Relaxed structures: P63mc ZnS(10-10) on P2/c GdTaO4(11-1)

2 cells of ZnS(10-10) on 2 of GdTaO4(11-1), with [1-210] along [011]; the film is strained by +3.9% and −4.6% in the plane and +0.4% along its normal. The learned potential PET-MAD placed the film on the substrate, for up to three pairs of terminations. DFT then relaxed up to 6 Å on each side of the interface, with the rest of the substrate held and the rest of the film rigid, and the same atoms of each slab alone.

The interface (24 Gd, 96 O, 48 S, 24 Ta and 48 Zn atoms), relaxed in r2SCAN+rVV10:
240
Lattice="-3.6184 6.7157 0 -10.2997 -6.7157 0 0 0 51.2" pbc="T T F"
O -7.609 -3.065 6.647
O -4.268 3.651 6.647
O -12.192 -0.294 6.961
O -5.233 -0.294 6.961
O -10.683 -2.698 7.081
O -7.342 4.017 7.081
O -9.36 0.164 7.39
O -2.401 0.164 7.39
O -10.321 -5.116 7.767
Ta -8.909 -3.733 7.785
Gd -7.257 -0.677 7.784
O -6.98 1.599 7.767
Ta -5.568 2.983 7.785
Gd -3.917 6.039 7.784
Ta -10.803 -0.974 7.906
Ta -3.844 -0.974 7.906
Gd -9.085 2.495 7.864
Gd -2.126 2.495 7.864
O -7.573 -4.681 8.729
O -4.232 2.035 8.729
O -8.957 -2.146 8.837
O -5.616 4.57 8.837
O -12.595 -2.12 8.868
O -5.636 -2.12 8.868
O -10.91 -0.54 9.858
O -3.951 -0.54 9.858
O -7.312 -0.351 10.035
O -3.972 6.365 10.035
O -8.791 2.012 10.07
O -1.832 2.012 10.07
O -9.419 -4.224 10.718
O -6.079 2.491 10.718
Ta -12.612 -1.606 10.762
Ta -5.653 -1.606 10.762
Gd -10.919 1.565 10.901
Gd -3.96 1.565 10.901
Gd -9.131 -1.892 11.049
Gd -5.791 4.823 11.049
Ta -10.766 -5.434 11.129
Ta -7.425 1.281 11.129
O -7.014 -2.803 11.198
O -3.674 3.913 11.198
O -11.234 -2.35 11.794
O -4.275 -2.35 11.794
O -12.701 0.072 11.85
O -5.742 0.072 11.85
O -9.152 0.2 12.028
O -2.193 0.2 12.028
O -10.892 -4.958 13.046
O -7.551 1.757 13.046
O -10.961 1.885 13.225
O -4.002 1.885 13.225
O -8.81 -2.409 13.28
O -5.469 4.307 13.28
O -6.084 -1.956 13.914
Ta -9.256 0.689 13.945
Ta -2.297 0.689 13.945
O -2.744 4.76 13.914
Gd -10.926 -2.854 14.078
Gd -7.586 3.861 14.078
Gd -12.736 0.369 14.174
Gd -5.777 0.369 14.174
Ta -7.447 -3.174 14.307
O -10.619 -0.529 14.338
O -3.66 -0.529 14.338
Ta -4.106 3.542 14.307
O -7.894 -0.076 14.972
O -0.935 -0.076 14.972
O -9.361 2.346 15.028
O -2.401 2.346 15.028
O -9.152 -4.242 15.206
O -5.811 2.474 15.206
O -7.551 -2.685 16.224
O -4.211 4.031 16.224
O -10.961 -2.557 16.403
O -4.002 -2.557 16.403
O -12.428 -0.135 16.459
O -5.469 -0.135 16.459
Ta -9.256 -3.753 17.123
O -9.703 0.318 17.092
O -2.744 0.318 17.092
Ta -5.916 2.963 17.123
Gd -7.586 -0.581 17.256
Gd -4.245 6.135 17.256
Gd -9.395 2.643 17.352
Gd -2.436 2.643 17.352
O -10.619 -4.971 17.516
Ta -11.065 -0.9 17.485
Ta -4.106 -0.9 17.485
O -7.278 1.744 17.516
O -7.894 -4.518 18.15
O -4.553 2.198 18.15
O -9.361 -2.096 18.206
O -6.02 4.62 18.206
O -12.77 -1.968 18.384
O -5.811 -1.968 18.384
O -11.17 -0.411 19.403
O -4.211 -0.411 19.403
O -7.631 -0.278 19.611
O -0.66 -0.285 19.578
O -2.129 2.149 19.637
O -9.071 2.154 19.654
O -6.347 2.602 20.223
O -9.731 -4.132 20.311
Ta -12.88 -1.48 20.305
Ta -5.919 -1.482 20.317
Gd -11.184 1.7 20.439
Gd -4.249 1.664 20.387
Gd -9.392 -1.751 20.531
Gd -6.082 4.942 20.492
O -7.282 -2.696 20.714
Ta -7.699 1.403 20.697
Ta -0.794 1.365 20.675
O -3.913 4.027 20.793
O -4.556 -2.235 21.336
O -11.537 -2.21 21.388
O -13.034 0.139 21.424
O -5.984 0.192 21.372
O -2.476 0.306 21.578
O -9.452 0.377 21.61
O -11.218 -4.862 22.613
O -7.655 1.918 22.58
O -4.223 1.953 22.65
O -7.738 -4.761 22.701
O -9.085 -2.222 22.731
O -5.755 4.547 22.682
O -6.323 -1.772 23.424
Ta -2.578 0.781 23.539
Gd -11.145 -2.747 23.61
Ta -9.503 0.808 23.556
Ta -4.43 3.61 23.581
Ta -7.698 -3.067 23.69
Gd -4.195 -2.681 23.677
Gd -13.068 0.531 23.668
Gd -6.051 0.531 23.724
O -3.019 4.879 23.838
O -3.96 -0.373 24.002
O -10.989 -0.408 24.075
O -8.083 -0.102 24.18
O -9.536 2.611 24.183
O -9.418 -4.047 24.494
O -1.276 0.002 24.656
O -2.769 2.386 24.657
O -5.698 2.986 24.742
S -7.684 -2.5 26.156
Zn -11.198 -0.53 26.206
Zn -9.423 -3.924 26.431
S -9.536 0.878 26.359
Zn -1.129 -0.525 26.625
S -4.176 -2.529 26.707
S -5.931 0.745 26.714
Zn -2.883 2.687 26.655
S -11.261 -2.678 26.909
S -9.41 -6.123 26.977
Zn -7.836 -0.392 27.081
Zn -6.029 -3.736 27.162
Zn -6.297 2.785 27.74
S -4.373 4.13 27.725
Zn -4.504 -0.59 27.887
S -2.579 0.752 27.881
Zn -10.524 -2.234 29.14
Zn -8.687 -5.632 29.177
S -8.62 -0.933 29.196
S -6.831 -4.257 29.253
Zn -3.797 4.439 30.033
S -5.1 -0.915 30.126
Zn -1.947 1.099 30.118
S -6.885 2.453 30.059
S -10.317 -4.32 30.151
Zn -7.01 -2.184 30.212
S -12.146 -0.99 30.178
Zn -8.794 1.161 30.182
Zn -3.579 -2.246 31.248
Zn -5.388 1.112 31.248
S -1.665 -0.926 31.256
S -3.474 2.432 31.256
Zn -9.634 -3.923 32.34
S -7.719 -2.605 32.331
Zn -11.443 -0.565 32.34
S -9.528 0.753 32.331
S -9.386 -5.977 33.442
Zn -6.161 -3.912 33.433
S -11.195 -2.619 33.442
S -4.235 -2.62 33.446
Zn -7.97 -0.554 33.433
S -6.044 0.738 33.446
Zn -1.011 -0.553 33.453
Zn -2.82 2.804 33.453
Zn -4.484 -0.567 34.547
Zn -6.293 2.791 34.547
S -2.57 0.753 34.556
S -4.379 4.11 34.556
Zn -8.729 -5.602 35.64
S -6.815 -4.284 35.631
Zn -10.538 -2.244 35.64
S -8.624 -0.926 35.631
S -10.29 -4.298 36.742
Zn -7.066 -2.233 36.732
S -12.099 -0.94 36.742
S -5.14 -0.941 36.745
Zn -8.875 1.125 36.732
S -6.949 2.417 36.745
Zn -1.915 1.125 36.753
Zn -3.724 4.483 36.753
Zn -3.579 -2.246 37.846
Zn -5.388 1.112 37.846
S -1.665 -0.926 37.855
S -3.474 2.432 37.855
Zn -9.634 -3.923 38.939
S -7.719 -2.605 38.93
Zn -11.443 -0.565 38.939
S -9.528 0.753 38.93
S -9.375 -5.969 40.023
Zn -6.141 -3.909 39.97
S -11.184 -2.611 40.023
Zn -7.95 -0.551 39.97
S -4.227 -2.597 40.061
Zn -0.996 -0.562 40.066
S -6.036 0.761 40.061
Zn -2.805 2.796 40.066
Zn -4.382 -0.492 41.084
Zn -6.191 2.866 41.084
S -2.492 0.784 41.232
S -4.301 4.142 41.232
S -6.858 -4.317 42.171
S -8.667 -0.96 42.171
Zn -8.916 -5.735 42.306
Zn -10.725 -2.377 42.306
Zn -6.886 -2.166 42.764
Zn -8.696 1.192 42.764
S -5.118 -0.912 43.366
S -6.927 2.446 43.366
S -10.148 -4.241 43.453
S -11.957 -0.883 43.453
Zn -1.74 1.207 43.561
Zn -3.549 4.565 43.561
Zn -3.201 -2.026 43.923
Zn -5.01 1.331 43.923
S -1.529 -0.864 44.63
S -3.338 2.494 44.63

The strained slab of P63mc ZnS(10-10) alone (48 S and 48 Zn atoms), relaxed in r2SCAN+rVV10:
96
Lattice="-3.6184 6.7157 0 -10.2997 -6.7157 0 0 0 33.6" pbc="T T F"
S -7.591 -2.555 7.25
S -9.4 0.803 7.25
Zn -9.248 -3.735 7.977
Zn -11.057 -0.377 7.977
Zn -5.99 -3.843 8.315
Zn -7.799 -0.485 8.315
S -4.102 -2.575 8.43
S -5.912 0.782 8.43
S -9.354 -5.974 8.528
S -11.163 -2.616 8.528
Zn -0.839 -0.495 9.115
Zn -2.648 2.863 9.115
Zn -4.679 -0.712 9.582
Zn -6.488 2.646 9.582
S -2.617 0.71 9.708
S -4.426 4.068 9.708
S -6.749 -4.268 10.658
S -8.558 -0.91 10.658
Zn -8.626 -5.548 10.817
Zn -10.435 -2.19 10.817
S -10.286 -4.299 11.835
Zn -7.051 -2.254 11.816
S -12.095 -0.941 11.835
Zn -8.861 1.104 11.816
S -5.13 -0.95 11.873
Zn -1.908 1.101 11.913
S -6.939 2.408 11.873
Zn -3.717 4.459 11.913
Zn -3.58 -2.264 12.953
S -1.666 -0.945 12.962
Zn -5.389 1.093 12.953
S -3.475 2.413 12.962
Zn -9.634 -3.941 14.046
S -7.72 -2.624 14.037
Zn -11.443 -0.584 14.046
S -9.529 0.734 14.037
S -9.386 -5.995 15.148
Zn -6.161 -3.93 15.139
S -11.195 -2.637 15.148
Zn -7.971 -0.573 15.139
S -4.236 -2.639 15.152
Zn -1.011 -0.572 15.159
S -6.045 0.719 15.152
Zn -2.82 2.786 15.159
Zn -4.484 -0.585 16.253
S -2.57 0.734 16.261
Zn -6.293 2.772 16.253
S -4.379 4.092 16.261
Zn -8.729 -5.62 17.346
S -6.815 -4.303 17.336
Zn -10.539 -2.263 17.346
S -8.624 -0.945 17.336
S -10.29 -4.316 18.448
Zn -7.066 -2.252 18.438
S -12.1 -0.959 18.448
Zn -8.875 1.106 18.438
S -5.14 -0.96 18.451
Zn -1.916 1.107 18.458
S -6.949 2.398 18.451
Zn -3.725 4.465 18.458
Zn -3.58 -2.264 19.552
S -1.666 -0.945 19.561
Zn -5.389 1.093 19.552
S -3.475 2.413 19.561
Zn -9.634 -3.941 20.645
S -7.72 -2.624 20.636
Zn -11.443 -0.584 20.645
S -9.529 0.734 20.636
S -9.376 -5.987 21.729
Zn -6.141 -3.928 21.675
S -11.185 -2.629 21.729
Zn -7.951 -0.57 21.675
S -4.228 -2.616 21.766
Zn -0.996 -0.58 21.771
S -6.037 0.742 21.766
Zn -2.805 2.778 21.771
Zn -4.382 -0.511 22.79
Zn -6.192 2.847 22.79
S -2.492 0.765 22.937
S -4.301 4.123 22.937
S -6.858 -4.336 23.877
S -8.667 -0.978 23.877
Zn -8.916 -5.753 24.011
Zn -10.725 -2.396 24.011
Zn -6.887 -2.184 24.469
Zn -8.696 1.174 24.469
S -5.118 -0.93 25.071
S -6.927 2.427 25.071
S -10.148 -4.26 25.159
S -11.957 -0.902 25.159
Zn -1.74 1.189 25.267
Zn -3.549 4.547 25.267
Zn -3.201 -2.045 25.629
Zn -5.011 1.313 25.629
S -1.529 -0.882 26.335
S -3.338 2.476 26.335
